Relaxed structures from a DFT study of Si on Hf's site in HfO2 (P21/c)

They can include metastable forms and reference structures, such as a clean host or a free molecule. Learned potentials proposed many of the starting structures, and made any amorphous part.

A periodic cell (Hf47O96Si, charge -1, net moment 1 μB), relaxed in DD-r2SCAN (22% exact exchange):
144
Lattice="-4.2408 10.328 -5.2028 4.2408 10.328 5.2028 11.0645 -5.164 -5.2028" pbc="T T T"
Hf 7.734 7.536 -8.854
O 6.139 6.419 -7.919
O 6.636 3.921 -7.704
O 6.626 9.072 -7.69
O 8.461 1.704 -7.012
O 3.356 6.865 -7.007
O 8.442 6.877 -7
Hf 5.081 2.795 -6.732
Hf -0.042 7.949 -6.719
Hf 5.072 7.954 -6.721
Hf 7.268 0.21 -6.304
Hf 2.183 5.368 -6.28
Hf 7.294 5.372 -6.28
Hf 2.184 10.539 -6.295
Hf 7.295 10.533 -6.267
O 9.009 -0.892 -6.024
O 3.896 4.299 -6.005
O 8.965 4.256 -6.001
O 8.928 9.401 -5.985
O -1.19 9.48 -6.018
O 3.891 9.455 -6.006
O 10.719 6.364 -5.453
O 10.835 -3.82 -5.307
O 5.722 1.327 -5.323
O 10.819 1.324 -5.313
O 0.603 6.481 -5.297
O 5.71 6.489 -5.314
O 0.621 11.653 -5.335
O 5.715 11.664 -5.309
O 10.829 11.699 -5.309
O 6.195 3.828 -5.099
O 1.101 8.989 -5.09
O 6.182 8.995 -5.083
O 8.029 0.86 -4.396
O 2.915 6.034 -4.394
O 8.004 6.015 -4.388
O -2.176 11.192 -4.396
O 2.92 11.185 -4.408
O 8.037 11.195 -4.394
Hf 9.735 -0.209 -4.113
Hf 4.643 4.957 -4.125
Hf 9.78 5.015 -4.11
Hf -0.457 10.118 -4.122
Hf 4.636 10.119 -4.119
Hf 9.787 10.058 -4.117
Hf 9.734 15.29 -4.13
Hf 6.876 2.379 -3.693
Hf 11.952 2.37 -3.682
Hf 1.749 7.539 -3.676
Hf 6.852 7.532 -3.675
Hf 1.757 12.701 -3.7
Hf 6.865 12.686 -3.689
Hf 11.95 12.699 -3.692
O 8.566 -1.709 -3.399
O 3.467 3.449 -3.41
O 8.588 3.451 -3.405
O -1.621 8.602 -3.419
O 3.458 8.623 -3.39
O 8.549 8.598 -3.406
O -1.627 13.782 -3.392
O 3.487 13.754 -3.412
O 8.554 13.808 -3.403
O 0.21 11.588 -2.756
O 10.39 1.243 -2.713
O 5.297 1.257 -2.726
O 0.194 6.413 -2.712
O 5.265 6.419 -2.71
O 5.295 11.58 -2.712
O 10.389 11.629 -2.73
O 5.282 16.74 -2.686
O 10.264 6.299 -2.571
O 5.769 -1.254 -2.485
O 0.66 3.915 -2.476
O 5.78 3.92 -2.503
O 10.914 3.866 -2.487
O 0.663 9.086 -2.485
O 5.76 9.081 -2.482
O 0.701 14.229 -2.539
O 5.775 14.24 -2.488
O 10.781 9.171 -2.435
O 12.746 6.846 -1.917
O 2.488 1.732 -1.791
O 7.594 1.72 -1.799
O 12.707 1.702 -1.8
O 2.486 6.898 -1.788
O 7.556 6.907 -1.776
O 2.491 12.044 -1.796
O 7.596 12.051 -1.797
O 2.478 17.23 -1.776
Hf 9.353 7.943 -1.557
Hf -0.817 2.811 -1.46
Hf 4.219 2.796 -1.531
Hf 9.311 2.799 -1.532
Hf -0.909 7.964 -1.508
Hf 4.204 7.972 -1.507
Hf -0.864 13.117 -1.481
Hf 4.206 13.111 -1.521
Hf 1.333 0.208 -1.078
Hf 1.333 5.393 -1.074
Hf 6.429 5.385 -1.087
Hf 11.472 5.364 -1.088
Hf 6.446 10.533 -1.083
Hf 1.277 10.562 -1.089
Hf 1.29 15.664 -1.076
O 3.042 4.302 -0.812
O 8.144 4.304 -0.799
O 13.238 4.307 -0.813
O 3.028 9.476 -0.769
O 8.139 9.458 -0.792
O 3.057 14.64 -0.815
O 4.86 6.497 -0.107
O 4.864 11.651 -0.106
O 9.955 6.501 -0.05
O 0.181 14.252 -0.02
O 0.258 3.843 0.125
O 5.344 3.827 0.087
O 10.452 3.845 0.106
O 0.255 8.988 0.115
O 5.349 8.995 0.121
O 10.457 8.996 0.13
O 5.346 14.158 0.119
O 0.244 19.354 0.109
O 12.295 6.088 0.741
O 2.068 6.028 0.802
O 7.149 6.003 0.827
O 2.071 11.249 0.834
O 7.164 11.189 0.813
O 2.048 16.314 0.831
Hf 3.786 4.943 1.08
Hf 8.88 4.952 1.092
Hf 3.812 10.091 1.088
Hf 8.888 10.104 1.073
Hf 3.778 15.295 1.066
Hf 6 7.518 1.535
Hf 11.087 7.537 1.525
Hf 6 12.692 1.516
Si 1.46 12.526 1.696
O 2.614 8.616 1.796
O 7.715 8.599 1.798
O 2.674 13.656 1.765
O 4.422 6.405 2.494
O 4.44 11.572 2.501
O 4.92 9.071 2.712
Hf 3.342 7.961 3.691

A periodic cell (Hf47O96Si, charge +1, net moment 1 μB), relaxed in r2SCAN:
144
Lattice="-4.2421 10.3633 -5.2226 4.2421 10.3633 5.2226 11.0983 -5.1817 -5.2226" pbc="T T T"
Hf 7.744 7.54 -8.913
Si 7.989 2.262 -8.745
O 6.17 6.467 -7.951
O 6.638 4 -7.651
O 6.672 9.108 -7.721
O 8.493 1.758 -7.126
O 3.373 6.903 -7.017
O 8.492 6.911 -7.017
Hf 5.127 2.832 -6.766
Hf -0.009 7.979 -6.751
Hf 5.095 7.987 -6.741
Hf 7.338 0.215 -6.35
Hf 2.199 5.394 -6.306
Hf 7.314 5.412 -6.293
Hf 2.195 10.575 -6.312
Hf 7.293 10.574 -6.306
O 9.046 -0.86 -6.047
O 3.911 4.288 -6.018
O 9.037 4.315 -6.018
O -1.2 9.475 -6.021
O 3.911 9.492 -6.022
O 9.035 9.5 -6.03
O 10.644 11.524 -5.554
O 5.765 1.311 -5.421
O 10.889 -3.96 -5.347
O 10.846 1.328 -5.345
O 0.605 6.509 -5.33
O 5.739 6.517 -5.329
O 10.852 6.512 -5.331
O 0.601 11.675 -5.339
O 5.732 11.691 -5.33
O 6.229 3.84 -5.084
O 1.106 9.018 -5.103
O 6.227 9.03 -5.105
O 11.375 13.558 -4.791
O 8.079 0.895 -4.466
O 2.933 6.047 -4.414
O 8.055 6.048 -4.386
O -2.196 11.183 -4.409
O 2.933 11.236 -4.413
O 8.047 11.226 -4.413
Hf 9.772 -0.227 -4.137
Hf 4.665 4.963 -4.128
Hf 9.774 4.972 -4.116
Hf -0.495 10.101 -4.129
Hf 4.65 10.145 -4.127
Hf 9.778 10.157 -4.12
Hf 9.801 15.265 -4.071
Hf 6.895 2.371 -3.712
Hf 11.972 2.365 -3.71
Hf 1.761 7.543 -3.706
Hf 6.877 7.56 -3.689
Hf 11.98 7.554 -3.696
Hf 1.748 12.725 -3.7
Hf 6.869 12.718 -3.686
O 8.592 -1.715 -3.42
O 3.48 3.471 -3.41
O 8.608 3.458 -3.409
O -1.765 8.56 -3.423
O 3.464 8.644 -3.41
O 8.596 8.641 -3.411
O -1.626 13.8 -3.429
O 3.46 13.84 -3.396
O 8.568 13.827 -3.395
O 10.672 11.734 -2.933
O 5.313 1.262 -2.754
O 10.401 1.252 -2.73
O 0.168 6.445 -2.727
O 5.3 6.441 -2.721
O 10.434 6.44 -2.71
O 0.181 11.604 -2.73
O 5.293 11.626 -2.712
O 5.307 16.797 -2.724
O 5.799 -1.261 -2.5
O 0.667 3.936 -2.506
O 5.804 3.927 -2.493
O 10.93 3.925 -2.48
O 0.611 9.098 -2.508
O 5.785 9.107 -2.486
O 10.882 9.135 -2.487
O 0.673 14.295 -2.497
O 5.784 14.28 -2.479
O 2.517 1.73 -1.821
O 7.618 1.713 -1.811
O 12.695 1.726 -1.825
O 2.483 6.908 -1.798
O 7.621 6.9 -1.796
O 12.742 6.893 -1.788
O 7.666 12.037 -1.83
O 2.483 12.099 -1.792
O 2.515 17.252 -1.817
Hf -0.882 2.783 -1.521
Hf 4.255 2.816 -1.527
Hf 9.339 2.805 -1.516
Hf -0.879 8.001 -1.5
Hf 4.216 7.99 -1.516
Hf 9.339 7.98 -1.513
Hf -0.884 13.167 -1.52
Hf 4.2 13.185 -1.511
Hf 1.402 0.266 -1.136
Hf 1.328 5.391 -1.094
Hf 6.446 5.403 -1.089
Hf 11.594 5.378 -1.058
Hf 1.318 10.583 -1.086
Hf 6.445 10.587 -1.087
Hf 1.319 15.775 -1.114
O 3.045 4.305 -0.817
O 8.163 4.304 -0.795
O 13.391 4.306 -0.763
O 3.037 9.504 -0.808
O 8.148 9.471 -0.794
O 3.004 14.702 -0.754
O 4.872 6.513 -0.124
O 10.022 6.498 -0.109
O 4.871 11.711 -0.119
O 0.231 3.798 0.108
O 5.359 3.836 0.111
O 10.488 3.838 0.123
O 0.251 9.031 0.119
O 5.344 9.037 0.141
O 10.486 9.022 0.11
O 0.243 14.202 0.125
O 5.316 14.236 0.129
O 2.052 6.029 0.809
O 12.331 6.012 0.846
O 7.196 6.065 0.801
O 2.068 11.244 0.81
O 7.192 11.251 0.798
O 1.895 16.533 0.848
Hf 3.781 4.954 1.076
Hf 8.905 4.955 1.093
Hf 8.91 10.141 1.072
Hf 3.78 10.152 1.096
Hf 3.744 15.355 1.113
Hf 11.132 7.541 1.523
Hf 6.017 7.554 1.516
Hf 6.005 12.762 1.493
O 2.608 8.632 1.79
O 7.718 8.664 1.817
O 2.584 13.851 1.83
O 4.449 6.443 2.454
O 4.447 11.645 2.477
O 4.904 9.12 2.805
Hf 3.322 7.949 3.666

A periodic cell (Hf47O96Si), relaxed in r2SCAN:
144
Lattice="-4.2421 10.3633 -5.2226 4.2421 10.3633 5.2226 11.0983 -5.1817 -5.2226" pbc="T T T"
Hf 7.69 7.548 -8.961
O 6.007 6.688 -8.148
O 6.678 9.146 -7.727
O 6.823 4.387 -7.365
O 8.411 6.696 -7.079
O 8.509 1.744 -7.026
O 3.341 6.929 -7.027
Hf -0.027 7.987 -6.754
Hf 5.143 2.887 -6.658
Hf 5.109 7.96 -6.74
Si 7.825 5.321 -6.353
Hf 7.303 0.233 -6.31
Hf 2.192 5.42 -6.31
Hf 2.212 10.568 -6.304
Hf 7.296 10.584 -6.313
O 9.105 4.328 -6.086
O 9.022 -0.862 -6.039
O 3.883 4.329 -6.017
O -1.205 9.479 -6.023
O 3.928 9.504 -6.013
O 9.014 9.468 -6.024
O 10.869 -3.853 -5.399
O 5.729 1.287 -5.344
O 10.873 1.327 -5.339
O 0.599 6.519 -5.341
O 10.823 6.504 -5.344
O 5.558 6.611 -5.253
O 0.636 11.693 -5.332
O 5.762 11.716 -5.323
O 10.861 11.686 -5.34
O 1.119 9.028 -5.11
O 6.265 9.063 -5.116
O 6.111 3.744 -4.985
O 7.924 5.908 -4.732
O 8.065 0.91 -4.44
O 2.884 6.027 -4.394
O -2.168 11.248 -4.443
O 2.948 11.232 -4.399
O 8.079 11.253 -4.396
Hf 9.752 -0.216 -4.126
Hf 9.787 4.944 -4.116
Hf 4.672 4.988 -4.142
Hf 4.675 10.146 -4.139
Hf 9.767 10.15 -4.134
Hf -0.455 10.154 -4.145
Hf 9.779 15.439 -4.09
Hf 6.824 7.512 -3.779
Hf 6.856 2.362 -3.676
Hf 11.998 2.365 -3.686
Hf 1.775 7.56 -3.705
Hf 11.983 7.558 -3.713
Hf 1.767 12.729 -3.698
Hf 12.051 12.709 -3.715
Hf 6.945 12.77 -3.665
O 8.601 8.576 -3.495
O 8.517 -1.631 -3.406
O 3.463 3.473 -3.392
O 8.582 3.488 -3.413
O -1.601 8.633 -3.423
O 3.485 8.643 -3.41
O -1.674 13.8 -3.362
O 3.475 13.838 -3.409
O 8.735 13.863 -3.351
O 10.408 6.429 -2.759
O 5.298 1.247 -2.722
O 10.411 1.276 -2.725
O 0.19 6.436 -2.729
O 5.299 6.434 -2.686
O 0.183 11.616 -2.721
O 5.355 11.634 -2.734
O 10.459 11.71 -2.719
O 5.285 16.811 -2.737
O 5.774 -1.252 -2.501
O 0.676 3.928 -2.508
O 10.907 3.929 -2.49
O 0.697 9.106 -2.489
O 5.808 9.088 -2.516
O 10.874 9.135 -2.512
O 0.649 14.259 -2.474
O 5.808 14.299 -2.5
O 5.786 3.921 -2.44
O 7.668 6.788 -1.947
O 2.508 1.7 -1.823
O 7.625 1.719 -1.782
O 12.731 1.732 -1.785
O 2.497 6.903 -1.788
O 12.709 6.923 -1.813
O 2.508 12.079 -1.801
O 7.659 12.124 -1.77
O 2.495 17.254 -1.809
Hf 9.311 7.972 -1.565
Hf -0.901 2.819 -1.544
Hf 4.221 2.806 -1.52
Hf 9.339 2.805 -1.506
Hf -0.833 7.939 -1.544
Hf 4.227 7.985 -1.519
Hf -0.914 13.155 -1.52
Hf 4.233 13.173 -1.53
Hf 1.334 0.218 -1.098
Hf 1.336 5.385 -1.084
Hf 6.435 5.391 -1.082
Hf 11.554 5.403 -1.085
Hf 1.328 10.582 -1.093
Hf 6.452 10.593 -1.107
Hf 1.316 15.75 -1.103
O 3.025 4.28 -0.769
O 8.16 4.294 -0.784
O 13.284 4.342 -0.785
O 3.034 9.488 -0.8
O 8.133 9.451 -0.833
O 3.039 14.668 -0.809
O 4.857 6.507 -0.098
O 9.965 6.516 -0.143
O 4.868 11.688 -0.135
O 0.222 3.842 0.098
O 5.348 3.847 0.147
O 10.504 3.857 0.131
O 0.219 9.025 0.135
O 5.353 9.029 0.114
O 10.46 9.027 0.094
O 0.234 14.199 0.102
O 5.347 14.2 0.104
O 0.231 19.403 0.219
O 2.061 6.033 0.827
O 7.198 6.082 0.781
O 12.265 6.064 0.8
O 2.052 11.231 0.806
O 7.185 11.227 0.788
O 2.071 16.41 0.798
Hf 3.769 4.94 1.115
Hf 8.91 4.969 1.085
Hf 3.785 10.145 1.087
Hf 8.9 10.137 1.078
Hf 3.808 15.317 1.074
Hf 5.99 7.548 1.526
Hf 11.106 7.583 1.521
Hf 6.02 12.734 1.512
O 2.608 8.645 1.821
O 7.701 8.649 1.804
O 2.598 13.832 1.79
O 4.425 6.419 2.505
O 4.432 11.622 2.469
O 4.909 9.094 2.755
Hf 3.338 8.007 3.74

A periodic cell (Hf47O96Si, charge -1, net moment 1 μB), relaxed in r2SCAN:
144
Lattice="-4.2421 10.3633 -5.2226 4.2421 10.3633 5.2226 11.0983 -5.1817 -5.2226" pbc="T T T"
Hf 7.764 7.556 -8.89
O 6.162 6.44 -7.951
O 6.667 3.933 -7.731
O 6.656 9.104 -7.717
O 8.493 1.71 -7.036
O 3.376 6.89 -7.03
O 8.473 6.902 -7.023
Hf 5.105 2.809 -6.756
Hf -0.031 7.98 -6.744
Hf 5.096 7.986 -6.744
Hf 7.294 0.216 -6.329
Hf 2.196 5.391 -6.306
Hf 7.318 5.395 -6.306
Hf 2.197 10.58 -6.321
Hf 7.321 10.574 -6.292
O 9.038 -0.894 -6.048
O 3.914 4.314 -6.031
O 8.994 4.273 -6.028
O 8.959 9.436 -6.011
O -1.185 9.513 -6.043
O 3.909 9.488 -6.032
O 10.75 6.389 -5.473
O 0.628 11.694 -5.358
O 10.864 -3.832 -5.329
O 5.74 1.332 -5.346
O 10.849 1.33 -5.335
O 0.61 6.503 -5.319
O 5.728 6.511 -5.335
O 5.734 11.705 -5.332
O 10.858 11.739 -5.331
O 6.221 3.84 -5.116
O 1.115 9.019 -5.108
O 6.208 9.025 -5.1
O 8.056 0.862 -4.41
O 8.032 6.035 -4.403
O 2.931 6.053 -4.408
O -2.172 11.229 -4.41
O 2.935 11.222 -4.422
O 8.064 11.232 -4.409
Hf 9.766 -0.215 -4.127
Hf 4.662 4.969 -4.138
Hf 9.812 5.028 -4.124
Hf -0.45 10.147 -4.137
Hf 4.655 10.148 -4.134
Hf 9.818 10.087 -4.131
Hf 9.764 15.336 -4.144
Hf 6.897 2.382 -3.709
Hf 11.983 2.374 -3.698
Hf 1.758 7.56 -3.692
Hf 6.873 7.552 -3.691
Hf 1.765 12.74 -3.716
Hf 6.885 12.723 -3.705
Hf 11.982 12.738 -3.708
O 8.59 -1.716 -3.415
O 3.48 3.46 -3.425
O 8.612 3.463 -3.421
O -1.621 8.63 -3.435
O 8.574 8.627 -3.422
O 3.47 8.651 -3.406
O -1.627 13.828 -3.407
O 3.499 13.801 -3.428
O 8.578 13.853 -3.419
O 0.211 11.627 -2.768
O 10.415 1.247 -2.726
O 5.31 1.261 -2.738
O 0.195 6.434 -2.725
O 5.278 6.441 -2.722
O 5.308 11.619 -2.725
O 10.414 11.665 -2.742
O 5.295 16.797 -2.699
O 10.291 6.326 -2.587
O 5.789 -1.258 -2.493
O 0.67 3.93 -2.483
O 5.801 3.934 -2.51
O 10.947 3.882 -2.496
O 0.672 9.118 -2.493
O 5.781 9.113 -2.489
O 0.71 14.277 -2.545
O 5.796 14.289 -2.496
O 10.819 9.198 -2.446
O 12.777 6.872 -1.918
O 2.498 1.738 -1.795
O 7.616 1.726 -1.803
O 12.74 1.709 -1.804
O 2.497 6.922 -1.792
O 7.579 6.931 -1.782
O 2.5 12.086 -1.801
O 7.618 12.092 -1.802
O 2.488 17.288 -1.78
Hf 9.379 7.975 -1.56
Hf -0.814 2.826 -1.464
Hf 4.233 2.81 -1.535
Hf 9.337 2.814 -1.537
Hf -0.907 7.997 -1.513
Hf 4.217 8.006 -1.51
Hf -0.862 13.166 -1.485
Hf 4.219 13.161 -1.525
Hf 1.336 0.214 -1.084
Hf 1.336 5.417 -1.08
Hf 6.443 5.409 -1.093
Hf 11.499 5.387 -1.093
Hf 1.279 10.603 -1.095
Hf 6.46 10.574 -1.088
Hf 1.291 15.721 -1.081
O 3.049 4.318 -0.818
O 8.162 4.319 -0.805
O 13.269 4.323 -0.819
O 3.034 9.509 -0.774
O 8.157 9.491 -0.798
O 3.063 14.69 -0.82
O 4.868 6.521 -0.109
O 9.973 6.524 -0.054
O 4.872 11.692 -0.109
O 0.188 14.295 -0.012
O 5.36 3.84 0.09
O 0.263 3.856 0.128
O 10.479 3.858 0.107
O 0.259 9.019 0.117
O 5.364 9.026 0.125
O 10.483 9.025 0.131
O 5.362 14.206 0.122
O 0.248 19.419 0.112
O 12.321 6.105 0.749
O 2.073 6.049 0.808
O 7.167 6.024 0.832
O 7.181 11.228 0.818
O 2.073 11.286 0.838
O 2.053 16.37 0.836
Hf 3.794 4.955 1.086
Hf 8.9 4.964 1.097
Hf 3.819 10.122 1.094
Hf 8.908 10.134 1.079
Hf 3.787 15.344 1.072
Hf 6.009 7.538 1.54
Hf 11.109 7.557 1.53
Hf 6.01 12.731 1.52
Si 1.451 12.571 1.702
O 2.616 8.645 1.8
O 7.728 8.628 1.802
O 2.674 13.707 1.771
O 4.424 6.425 2.502
O 4.443 11.61 2.508
O 4.93 9.103 2.725
Hf 3.345 7.994 3.706
